Relaxed structures from a DFT study of C on O's site next to Ti on Ga's site in Ga2O3 (C2/m); at a 3-fold site of O and a 6-fold site of Ga

They can include metastable forms, forms that only their symmetry keeps from distorting, and reference structures, such as a clean host or a free molecule. Many lattices were held, and may come from another functional. Learned potentials proposed many of the starting structures, and made any amorphous part.

A supercell with the defect (1 C, 31 Ga, 47 O and 1 Ti atoms, charge +1), relaxed in r2SCAN:
80
Lattice="-7.5171 -1.5199 5.6388 -6.1283 7.5996 -0.0022 -4.7395 -7.5996 -5.6432" pbc="T T T"
O -8.815 -3.026 -5.28
Ga -6.903 -6.063 -4.564
Ga -6.952 -3.023 -4.558
O -5.011 -6.079 -4.288
O -11.147 -1.527 -4.271
Ga -4.03 -4.555 -3.983
Ga -10.165 -3.051 -3.991
Ga -10.159 -0.004 -3.98
O -7.284 -7.608 -3.437
O -7.309 -4.555 -3.427
O -7.28 -1.51 -3.375
O -9.719 -6.117 -2.252
O -9.703 -3.065 -2.221
O -3.608 -1.497 -2.223
O -9.709 -0.01 -2.208
O -9.687 3.044 -2.217
Ga -6.836 -4.561 -1.652
Ga -12.964 -3.059 -1.651
Ga -12.966 -0.009 -1.658
Ga -6.796 -1.499 -1.585
Ga -6.792 1.506 -1.586
O -11.952 -4.568 -1.377
O -5.818 -3.067 -1.372
O -11.972 1.513 -1.381
O -5.799 3.072 -1.392
O -11.982 -1.534 -1.341
Ga -10.05 -4.573 -1.061
Ga -10.073 -1.545 -1.083
Ti -3.865 0.005 -1.103
Ga -10.073 1.524 -1.078
Ga -10.033 -7.6 -1.033
Ga -3.925 -3.08 -1.025
C -5.871 0.001 -0.719
O -8.183 -4.57 -0.359
O -2.001 0 -0.354
O -8.158 4.554 -0.368
O -14.295 -3.025 -0.338
O -8.239 -1.559 -0.345
O -14.293 -0.004 -0.337
O -8.236 1.549 -0.349
O -10.216 -6.087 0.344
O -10.244 -3.05 0.347
O -16.345 -1.519 0.347
O -10.276 -0.004 0.339
O -4 -1.552 0.367
O -3.997 1.551 0.364
O -10.233 3.043 0.367
O -6.249 -0.001 0.795
Ga -8.352 -3.037 1.033
Ga -8.431 -0.007 0.973
Ga -8.338 3.022 1.038
Ga -14.488 -1.516 1.087
Ga -14.48 1.524 1.072
Ga -8.293 6.053 1.075
O -6.41 3.022 1.332
O -12.563 -4.57 1.368
O -6.428 -3.021 1.36
O -12.575 1.548 1.378
O -12.59 -1.521 1.486
Ga -11.581 -3.053 1.612
Ga -5.358 -1.561 1.617
Ga -11.608 0.022 1.615
Ga -5.354 1.558 1.615
Ga -11.565 3.055 1.666
O -8.719 -4.535 2.205
O -8.626 -1.484 2.197
O -8.606 1.468 2.189
O -8.673 4.531 2.213
O -14.795 0.004 2.26
O -11.118 -0.011 3.41
O -11.038 3.055 3.426
O -11.104 6.109 3.392
Ga -8.165 -1.519 3.978
Ga -8.202 1.514 3.982
Ga -14.34 3.042 3.969
O -7.182 0.003 4.221
O -13.325 4.555 4.259
Ga -11.424 1.567 4.61
Ga -11.423 4.569 4.589
O -9.541 1.522 5.272

A supercell with the defect (1 C, 31 Ga, 47 O and 1 Ti atoms, charge +1), relaxed in HSE06:
80
Lattice="-7.5171 -1.5199 5.6388 -6.1283 7.5996 -0.0022 -4.7395 -7.5996 -5.6432" pbc="T T T"
O -8.811 -3.028 -5.27
Ga -6.898 -6.063 -4.563
Ga -6.949 -3.021 -4.554
O -5.008 -6.078 -4.286
O -11.141 -1.527 -4.28
Ga -4.037 -4.554 -3.986
Ga -10.17 -3.049 -3.994
Ga -10.165 -0.003 -3.983
O -7.26 -7.608 -3.435
O -7.285 -4.555 -3.426
O -7.25 -1.507 -3.37
O -9.745 -6.117 -2.257
O -9.727 -3.064 -2.224
O -3.641 -1.485 -2.223
O -9.731 -0.01 -2.211
O -9.711 3.046 -2.22
Ga -6.831 -4.562 -1.65
Ga -12.961 -0.008 -1.655
Ga -12.959 -3.059 -1.648
Ga -6.788 -1.499 -1.577
Ga -6.783 1.507 -1.577
O -11.957 -4.569 -1.37
O -5.823 -3.069 -1.364
O -11.976 1.513 -1.376
O -5.803 3.075 -1.384
O -11.985 -1.533 -1.348
Ga -10.054 -4.572 -1.062
Ga -10.077 -1.545 -1.087
Ti -3.871 0.004 -1.089
Ga -10.075 1.524 -1.083
Ga -10.036 -7.598 -1.035
Ga -3.928 -3.081 -1.026
C -5.871 0 -0.699
O -8.187 -4.568 -0.371
O -14.301 -3.027 -0.351
O -8.244 -1.556 -0.351
O -14.298 -0.002 -0.35
O -2.004 -0.001 -0.366
O -8.239 1.547 -0.354
O -8.162 4.555 -0.38
O -10.278 -0.003 0.35
O -10.213 -6.086 0.356
O -10.241 -3.049 0.359
O -16.34 -1.519 0.359
O -3.997 -1.55 0.377
O -3.995 1.548 0.372
O -10.23 3.045 0.377
O -6.236 -0.002 0.789
Ga -8.348 -3.035 1.032
Ga -8.441 -0.007 0.974
Ga -8.335 3.02 1.038
Ga -14.487 -1.515 1.09
Ga -14.479 1.524 1.077
Ga -8.289 6.052 1.079
O -6.403 3.023 1.327
O -12.558 -4.569 1.363
O -6.42 -3.023 1.353
O -12.584 -1.522 1.448
O -12.571 1.546 1.372
Ga -11.588 -3.05 1.609
Ga -5.36 -1.566 1.614
Ga -11.62 0.017 1.613
Ga -5.356 1.563 1.612
Ga -11.571 3.051 1.661
O -8.691 -4.532 2.207
O -8.597 -1.481 2.198
O -8.579 1.465 2.19
O -8.648 4.529 2.215
O -14.764 0.003 2.266
O -11.153 -0.026 3.41
O -11.065 3.054 3.422
O -11.13 6.111 3.388
Ga -8.159 -1.518 3.98
Ga -8.195 1.513 3.984
Ga -14.333 3.044 3.972
O -7.189 0.002 4.242
O -13.329 4.557 4.264
Ga -11.426 1.568 4.607
Ga -11.425 4.569 4.586
O -9.545 1.519 5.257

A supercell with the defect (1 C, 31 Ga, 47 O and 1 Ti atoms, charge +1), relaxed in PBEsol:
80
Lattice="-7.5171 -1.5199 5.6388 -6.1283 7.5996 -0.0022 -4.7395 -7.5996 -5.6432" pbc="T T T"
O -8.816 -3.026 -5.279
Ga -6.904 -6.064 -4.561
Ga -6.953 -3.022 -4.552
O -5.011 -6.079 -4.292
O -11.147 -1.527 -4.272
Ga -4.033 -4.555 -3.982
Ga -10.168 -3.051 -3.99
Ga -10.163 -0.004 -3.98
O -7.288 -7.608 -3.435
O -7.318 -4.556 -3.426
O -7.28 -1.508 -3.371
O -9.715 -6.117 -2.25
O -9.699 -3.064 -2.222
O -3.608 -1.498 -2.227
O -9.703 -0.01 -2.211
O -9.681 3.045 -2.219
Ga -6.835 -4.56 -1.653
Ga -12.966 -3.058 -1.651
Ga -12.966 -0.008 -1.657
Ga -6.784 -1.489 -1.583
Ga -6.779 1.497 -1.583
O -11.956 -4.568 -1.378
O -5.819 -3.066 -1.375
O -11.973 1.514 -1.384
O -5.799 3.072 -1.393
O -11.985 -1.534 -1.339
Ga -10.052 -4.572 -1.063
Ga -10.073 -1.544 -1.089
Ti -3.866 0.005 -1.112
Ga -10.072 1.524 -1.084
Ga -10.035 -7.599 -1.032
Ga -3.927 -3.08 -1.028
C -5.865 0.001 -0.696
O -8.182 -4.569 -0.359
O -2.008 0 -0.358
O -8.159 4.555 -0.369
O -14.297 -3.025 -0.337
O -8.237 -1.558 -0.345
O -14.293 -0.003 -0.335
O -8.233 1.547 -0.348
O -10.217 -6.087 0.346
O -10.243 -3.05 0.345
O -16.346 -1.519 0.348
O -10.279 -0.005 0.335
O -4 -1.544 0.363
O -3.998 1.542 0.36
O -10.233 3.042 0.365
O -6.244 -0.002 0.785
Ga -8.348 -3.035 1.034
Ga -8.435 -0.008 0.977
Ga -8.337 3.02 1.04
Ga -14.488 -1.515 1.091
Ga -14.48 1.524 1.079
Ga -8.294 6.053 1.077
O -6.408 3.02 1.331
O -12.563 -4.571 1.366
O -6.422 -3.02 1.36
O -12.573 1.549 1.376
O -12.589 -1.521 1.491
Ga -11.582 -3.054 1.608
Ga -5.351 -1.564 1.62
Ga -11.61 0.022 1.612
Ga -5.348 1.561 1.619
Ga -11.565 3.054 1.667
O -8.722 -4.533 2.206
O -8.631 -1.485 2.198
O -8.612 1.468 2.19
O -8.68 4.531 2.213
O -14.794 0.004 2.265
O -11.119 -0.011 3.407
O -11.033 3.055 3.426
O -11.099 6.11 3.394
Ga -8.167 -1.52 3.977
Ga -8.203 1.514 3.982
Ga -14.338 3.04 3.969
O -7.185 0.002 4.218
O -13.329 4.555 4.26
Ga -11.426 1.567 4.607
Ga -11.425 4.569 4.587
O -9.544 1.52 5.272

A supercell with the defect (1 C, 31 Ga, 47 O and 1 Ti atoms, charge +1), relaxed in RPBE:
80
Lattice="-7.5171 -1.5199 5.6388 -6.1283 7.5996 -0.0022 -4.7395 -7.5996 -5.6432" pbc="T T T"
O -8.826 -3.024 -5.292
Ga -6.911 -6.064 -4.555
Ga -6.962 -3.022 -4.544
O -5.013 -6.079 -4.3
O -11.154 -1.528 -4.255
Ga -4.028 -4.554 -3.979
Ga -10.164 -3.055 -3.989
Ga -10.156 -0.004 -3.977
O -7.333 -7.608 -3.431
O -7.365 -4.557 -3.42
O -7.337 -1.509 -3.365
O -9.658 -6.119 -2.252
O -9.652 -3.066 -2.229
O -3.554 -1.503 -2.229
O -9.658 -0.008 -2.217
O -9.635 3.045 -2.225
Ga -6.842 -4.557 -1.654
Ga -12.972 -3.059 -1.653
Ga -12.973 -0.008 -1.66
Ga -6.788 -1.485 -1.591
Ga -6.783 1.494 -1.59
O -11.948 -4.57 -1.396
O -5.813 -3.063 -1.39
O -11.966 1.515 -1.405
O -5.79 3.07 -1.411
O -11.983 -1.534 -1.334
Ga -10.044 -4.573 -1.07
Ga -10.064 -1.544 -1.098
Ti -3.866 0.006 -1.124
Ga -10.064 1.525 -1.089
Ga -10.026 -7.601 -1.037
Ga -3.917 -3.079 -1.037
C -5.86 0.001 -0.71
O -2.002 0.001 -0.351
O -8.147 4.553 -0.354
O -8.173 -4.57 -0.343
O -14.283 -3.021 -0.319
O -8.227 -1.561 -0.339
O -14.279 -0.005 -0.317
O -8.224 1.548 -0.341
O -10.229 -6.088 0.332
O -10.256 -3.049 0.332
O -16.357 -1.519 0.334
O -10.288 -0.008 0.321
O -4.004 1.545 0.348
O -4.007 -1.545 0.351
O -10.246 3.04 0.353
O -6.25 -0.002 0.79
Ga -8.359 -3.037 1.042
Ga -8.436 -0.009 0.983
Ga -8.349 3.021 1.048
Ga -14.497 -1.515 1.101
Ga -14.491 1.523 1.088
Ga -8.302 6.055 1.081
O -6.416 3.015 1.346
O -12.57 -4.568 1.38
O -6.432 -3.016 1.379
O -12.579 1.55 1.388
Ga -11.575 -3.052 1.615
Ga -5.343 -1.562 1.626
O -12.603 -1.519 1.565
Ga -11.6 0.025 1.618
Ga -5.34 1.558 1.624
Ga -11.56 3.056 1.672
O -8.773 -4.533 2.213
O -8.692 -1.489 2.203
O -8.67 1.469 2.195
O -8.727 4.534 2.22
O -14.851 0.005 2.271
O -11.062 -0.003 3.403
O -10.98 3.056 3.42
O -11.041 6.108 3.392
Ga -8.176 -1.523 3.972
Ga -8.21 1.512 3.977
Ga -14.345 3.038 3.966
O -7.167 0 4.158
O -13.322 4.553 4.247
Ga -11.414 1.566 4.599
Ga -11.415 4.568 4.581
O -9.529 1.524 5.288
